Relaxed structures: Fm-3m TiN(100) on R-3m Ba3V2O8(0001)

10 cells of TiN(100) on 3 of Ba3V2O8(0001), with [01-1] along [1-210]; the film is strained by −0.2% and −3.9% in the plane and +0.9% along its normal. The learned potential PET-MAD placed the film on the substrate, for up to three pairs of terminations. DFT then relaxed up to 6 Å on each side of the interface, with the rest of the substrate held and the rest of the film rigid, and the same atoms of each slab alone.

The interface (27 Ba, 60 N, 72 O, 60 Ti and 18 V atoms), relaxed in r2SCAN+rVV10:
237
Lattice="5.7508 0 0 -2.8754 14.9409 0 0 0 46.08" pbc="T T F"
Ba 2.881 4.979 6.561
Ba 0.006 9.959 6.561
Ba -2.87 14.939 6.561
O 2.853 0.064 7.01
O 4.268 2.442 7.02
O 1.503 2.477 7.024
O -0.022 5.044 7.01
O 1.392 7.423 7.02
O -1.373 7.457 7.024
O 2.853 10.025 7.01
O -1.483 12.403 7.02
O 1.503 12.437 7.024
V 2.876 1.658 7.611
V 0.001 6.638 7.611
V 2.876 11.618 7.611
O 2.874 4.974 9.028
O -0.001 9.954 9.028
O 2.874 14.935 9.028
Ba 0.001 3.327 9.101
Ba 2.877 8.307 9.101
Ba 0.001 13.287 9.101
O 2.877 1.642 9.323
O 0.001 6.622 9.323
O 2.877 11.602 9.323
V 0 0 10.738
V 2.875 4.98 10.738
V 0 9.961 10.738
O 0 1.615 11.305
O 1.476 4.173 11.305
O 4.274 4.173 11.305
O 2.875 6.596 11.305
O -1.399 9.153 11.305
O 1.399 9.153 11.305
O 0 11.576 11.305
O -1.476 14.133 11.305
O 1.476 14.133 11.305
Ba 2.875 1.66 11.879
Ba 0 6.64 11.879
Ba 2.875 11.621 11.879
Ba 0 3.32 13.511
Ba 2.875 8.3 13.511
Ba 0 13.281 13.511
O 1.399 0.808 14.085
O 4.352 0.808 14.085
O 2.875 3.365 14.085
O 1.476 5.788 14.085
O 4.274 5.788 14.085
O 0 8.345 14.085
O -1.399 10.768 14.085
O 1.399 10.768 14.085
O 2.875 13.325 14.085
V 0 0 14.668
V 2.875 4.98 14.668
V 0 9.961 14.668
O 0 3.32 16.113
O 2.875 8.3 16.113
O 0 13.281 16.113
Ba 2.875 1.66 16.243
Ba 0 6.64 16.243
Ba 2.875 11.621 16.243
O 0 0 16.372
O 2.875 4.98 16.372
O 0 9.961 16.372
V 0 3.32 17.817
V 2.875 8.3 17.817
V 0 13.281 17.817
O 1.399 2.512 18.4
O 4.352 2.512 18.4
O 0 4.936 18.4
O 1.476 7.493 18.4
O 4.275 7.493 18.4
O 2.875 9.916 18.4
O -1.399 12.473 18.4
O 1.399 12.473 18.4
O 0 14.896 18.4
Ba 0 0 18.974
Ba 2.875 4.98 18.974
Ba 0 9.961 18.974
Ba 2.875 1.66 20.606
Ba 0 6.64 20.606
Ba 2.875 11.621 20.606
O 0 1.705 21.18
O 1.399 4.128 21.18
O 4.352 4.128 21.18
O 2.875 6.685 21.18
O -1.476 9.108 21.18
O 1.476 9.108 21.18
O 0 11.665 21.18
O -1.399 14.089 21.18
O 1.399 14.089 21.18
V 0 13.274 21.743
V 0 3.306 21.772
V 2.875 8.301 21.752
O 2.887 11.592 23.156
Ba 0.003 0.185 23.364
O 2.88 8.083 23.444
Ba -0.017 10.268 23.371
O 0 13.119 23.425
O -0.003 3.023 23.46
Ba 2.887 5.209 23.467
O 2.865 1.029 23.991
O -0.033 5.81 24.247
V 2.872 11.845 24.851
O 0.005 8.482 25.172
O 2.876 13.489 25.312
O 2.872 3.46 25.441
O -1.502 11.095 25.509
O 1.483 11.105 25.494
V 2.866 1.735 25.554
V -0.017 6.866 25.625
Ba 2.848 8.74 25.933
Ba -0.003 13.386 25.945
Ba -0.007 3.489 25.971
O 1.494 1.202 26.447
O 4.234 1.195 26.449
O 1.375 6.594 26.592
O 4.34 6.617 26.598
Ti 1.419 1.003 28.703
Ti 4.302 1.003 28.704
N -0.015 2.524 28.704
Ti 4.302 6.929 28.749
N -0.015 8.478 28.715
N 2.86 8.48 28.686
N -0.015 11.473 28.71
N 2.86 11.456 28.741
N -0.015 14.417 28.672
N 2.86 14.43 28.721
N 2.86 2.511 28.767
N -0.016 5.426 28.777
N 2.86 5.445 28.808
Ti 1.417 6.926 28.751
Ti -1.437 9.987 28.921
Ti 1.406 9.987 28.922
Ti 1.445 3.989 28.985
Ti 4.275 3.991 28.985
Ti -1.477 12.94 28.958
Ti 1.446 12.939 28.96
N 1.422 0.994 30.838
N 4.298 0.994 30.839
Ti 2.86 2.449 30.928
Ti -0.016 2.453 30.901
N 1.422 3.977 30.928
N 4.298 3.977 30.928
Ti -0.015 5.5 30.933
Ti 2.86 5.507 30.949
N 1.422 6.97 30.861
N 4.298 6.97 30.861
Ti -0.016 8.436 30.901
Ti 2.86 8.437 30.875
N -1.453 9.947 30.894
N 1.422 9.947 30.895
Ti -0.016 11.456 30.943
N -1.453 12.961 30.913
N 1.423 12.961 30.914
Ti -0.015 14.477 30.885
Ti 2.861 14.481 30.914
Ti 2.861 11.445 30.951
Ti 1.423 0.996 32.985
Ti 4.297 0.996 32.985
N -0.016 2.485 33.047
Ti 1.423 3.98 33.001
Ti 4.296 3.98 33.002
Ti 1.421 6.969 32.987
Ti 4.299 6.97 32.988
N -0.016 8.463 33.043
N 2.86 8.463 33.041
Ti -1.453 9.959 32.984
Ti 1.421 9.959 32.985
Ti -1.454 12.948 32.989
Ti 1.423 12.948 32.989
N -0.015 14.445 33.041
N 2.86 14.445 33.046
N 2.86 2.485 33.054
N -0.016 5.478 33.059
N 2.86 5.478 33.064
N -0.015 11.453 33.061
N 2.86 11.453 33.064
N 1.423 0.994 35.141
N 4.298 0.994 35.141
N 1.423 3.982 35.141
N 4.298 3.982 35.141
N 1.423 6.97 35.141
N 4.298 6.97 35.141
N -1.452 9.958 35.141
N 1.423 9.958 35.141
N -1.452 12.946 35.141
N 1.423 12.946 35.141
Ti -0.016 2.489 35.173
Ti 2.86 2.489 35.173
Ti -0.016 5.477 35.173
Ti 2.86 5.477 35.173
Ti -0.016 8.465 35.173
Ti 2.86 8.465 35.173
Ti -0.016 11.454 35.173
Ti 2.86 11.454 35.173
Ti -0.016 14.442 35.173
Ti 2.86 14.442 35.173
Ti 1.42 0.993 37.263
Ti 4.295 0.993 37.263
N -0.016 2.487 37.285
N 2.859 2.487 37.285
Ti 1.42 3.981 37.263
Ti 4.295 3.981 37.263
N -0.016 5.475 37.285
N 2.859 5.475 37.285
Ti 1.42 6.969 37.263
Ti 4.295 6.969 37.263
N -0.016 8.463 37.285
N 2.859 8.463 37.285
Ti -1.455 9.957 37.263
Ti 1.42 9.957 37.263
N -0.016 11.451 37.285
N 2.859 11.451 37.285
Ti -1.456 12.945 37.263
Ti 1.42 12.945 37.263
N -0.016 14.439 37.285
N 2.859 14.439 37.285
Ti -0.016 2.486 39.286
Ti 2.859 2.486 39.286
Ti -0.016 5.474 39.286
Ti 2.859 5.474 39.286
Ti -0.016 8.463 39.286
Ti 2.859 8.463 39.286
Ti -0.016 11.451 39.286
Ti 2.859 11.451 39.286
Ti -0.016 14.439 39.286
Ti 2.859 14.439 39.286
N 1.422 0.994 39.491
N 4.298 0.994 39.491
N 1.422 3.982 39.491
N 4.298 3.982 39.491
N 1.422 6.97 39.491
N 4.298 6.97 39.491
N -1.453 9.959 39.491
N 1.422 9.959 39.491
N -1.453 12.947 39.491
N 1.422 12.947 39.491

The strained slab of Fm-3m TiN(100) alone (60 N and 60 Ti atoms), relaxed in r2SCAN+rVV10:
120
Lattice="5.7508 0 0 -2.8754 14.9409 0 0 0 24" pbc="T T F"
N -0.014 2.501 6.62
N 2.861 2.501 6.62
N -0.014 5.489 6.62
N 2.861 5.489 6.62
N -0.014 8.478 6.62
N 2.861 8.478 6.62
N -0.014 11.466 6.62
N 2.861 11.466 6.62
N -0.014 14.454 6.62
N 2.861 14.454 6.62
Ti 1.423 1.007 6.811
Ti 4.299 1.007 6.811
Ti 1.423 3.995 6.811
Ti 4.299 3.995 6.811
Ti 1.423 6.984 6.811
Ti 4.299 6.984 6.811
Ti -1.452 9.972 6.811
Ti 1.423 9.972 6.811
Ti -1.452 12.96 6.811
Ti 1.423 12.96 6.811
N 1.423 1.007 8.794
N 4.299 1.007 8.794
Ti -0.014 2.502 8.84
Ti 2.861 2.502 8.84
N 1.423 3.996 8.794
N 4.299 3.996 8.794
Ti -0.014 5.49 8.84
Ti 2.861 5.49 8.84
N 1.424 6.984 8.794
N 4.299 6.984 8.794
Ti -0.014 8.478 8.84
Ti 2.861 8.478 8.84
N -1.452 9.972 8.794
N 1.423 9.972 8.794
Ti -0.014 11.466 8.84
Ti 2.861 11.466 8.84
N -1.452 12.96 8.794
N 1.424 12.96 8.794
Ti -0.014 14.454 8.84
Ti 2.861 14.454 8.84
Ti 1.424 1.008 10.889
Ti 4.299 1.008 10.889
Ti 1.424 3.996 10.889
Ti 4.299 3.996 10.889
Ti 1.424 6.984 10.889
Ti 4.299 6.984 10.889
Ti -1.452 9.972 10.889
Ti 1.424 9.972 10.889
Ti -1.452 12.96 10.889
Ti 1.424 12.96 10.889
N -0.014 2.502 10.966
N 2.861 2.502 10.966
N -0.014 5.49 10.966
N 2.861 5.49 10.965
N -0.014 8.478 10.965
N 2.861 8.478 10.965
N -0.014 11.466 10.966
N 2.861 11.466 10.965
N -0.014 14.454 10.965
N 2.861 14.454 10.965
N 1.424 1.007 13.051
N 4.3 1.007 13.051
Ti -0.014 2.502 13.083
Ti 2.861 2.502 13.083
N 1.424 3.995 13.051
N 4.3 3.995 13.051
Ti -0.014 5.491 13.083
Ti 2.861 5.491 13.083
N 1.424 6.983 13.051
N 4.3 6.983 13.051
Ti -0.014 8.479 13.083
Ti 2.861 8.479 13.083
N -1.451 9.971 13.051
N 1.424 9.971 13.051
Ti -0.014 11.467 13.083
Ti 2.861 11.467 13.083
N -1.451 12.96 13.051
N 1.424 12.96 13.051
Ti -0.014 14.455 13.083
Ti 2.861 14.455 13.083
Ti 1.421 1.006 15.173
Ti 4.296 1.006 15.173
N -0.015 2.5 15.195
N 2.861 2.5 15.195
Ti 1.421 3.994 15.173
Ti 4.296 3.994 15.173
N -0.015 5.488 15.195
N 2.861 5.488 15.195
Ti 1.421 6.982 15.173
Ti 4.296 6.982 15.173
N -0.015 8.476 15.195
N 2.861 8.476 15.195
Ti -1.454 9.971 15.173
Ti 1.421 9.971 15.173
N -0.015 11.465 15.195
N 2.861 11.465 15.195
Ti -1.454 12.959 15.173
Ti 1.421 12.959 15.173
N -0.015 14.453 15.195
N 2.861 14.453 15.195
Ti -0.015 2.5 17.196
Ti 2.861 2.5 17.196
Ti -0.015 5.488 17.196
Ti 2.861 5.488 17.196
Ti -0.015 8.476 17.196
Ti 2.861 8.476 17.196
Ti -0.015 11.464 17.196
Ti 2.861 11.464 17.196
Ti -0.015 14.452 17.196
Ti 2.861 14.452 17.196
N 1.423 1.007 17.401
N 4.299 1.007 17.401
N 1.423 3.996 17.401
N 4.299 3.996 17.401
N 1.423 6.984 17.401
N 4.299 6.984 17.401
N -1.452 9.972 17.401
N 1.423 9.972 17.401
N -1.452 12.96 17.401
N 1.423 12.96 17.401
